Relaxed structures: P42/mnm IrO2(101) on P63mc BeO(10-10)

1 cell of IrO2(101) on 2 of BeO(10-10), with [010] along [0001]; the film is strained by −1.8% and −2.3% in the plane and +1.7% along its normal. The learned potential PET-MAD placed the film on the substrate, for up to three pairs of terminations. DFT then relaxed up to 6 Å on each side of the interface, with the rest of the substrate held and the rest of the film rigid, and the same atoms of each slab alone.

The strained slab of P42/mnm IrO2(101) alone (10 Ir and 20 O atoms), relaxed in r2SCAN+rVV10:
30
Lattice="0 4.3662 0 -5.3774 0 0 0 0 25.6" pbc="T T F"
O -3.494 2.388 6.753
O -0.805 2.88 6.753
Ir -1.987 1.634 7.555
Ir -4.675 3.634 7.555
O -3.077 0.214 8.358
O -0.388 0.689 8.358
O -1.745 2.365 9.362
O -4.434 2.903 9.362
Ir -0.163 1.522 10.158
Ir -2.851 3.746 10.158
O -1.274 0.195 11.013
O -3.962 0.707 11.013
O -5.352 2.379 11.962
O -2.663 2.89 11.962
Ir -3.775 1.542 12.8
Ir -1.087 3.726 12.8
O -4.892 0.206 13.634
O -2.197 0.691 13.637
O -3.576 2.378 14.593
O -0.887 2.888 14.595
Ir -1.992 1.56 15.441
Ir -4.68 3.706 15.441
O -3.08 0.17 16.226
O -0.392 0.727 16.228
O -1.761 2.397 17.239
O -4.45 2.869 17.24
Ir -0.161 1.427 18.052
Ir -2.852 3.837 18.052
O -1.329 0.197 18.895
O -4.016 0.711 18.896
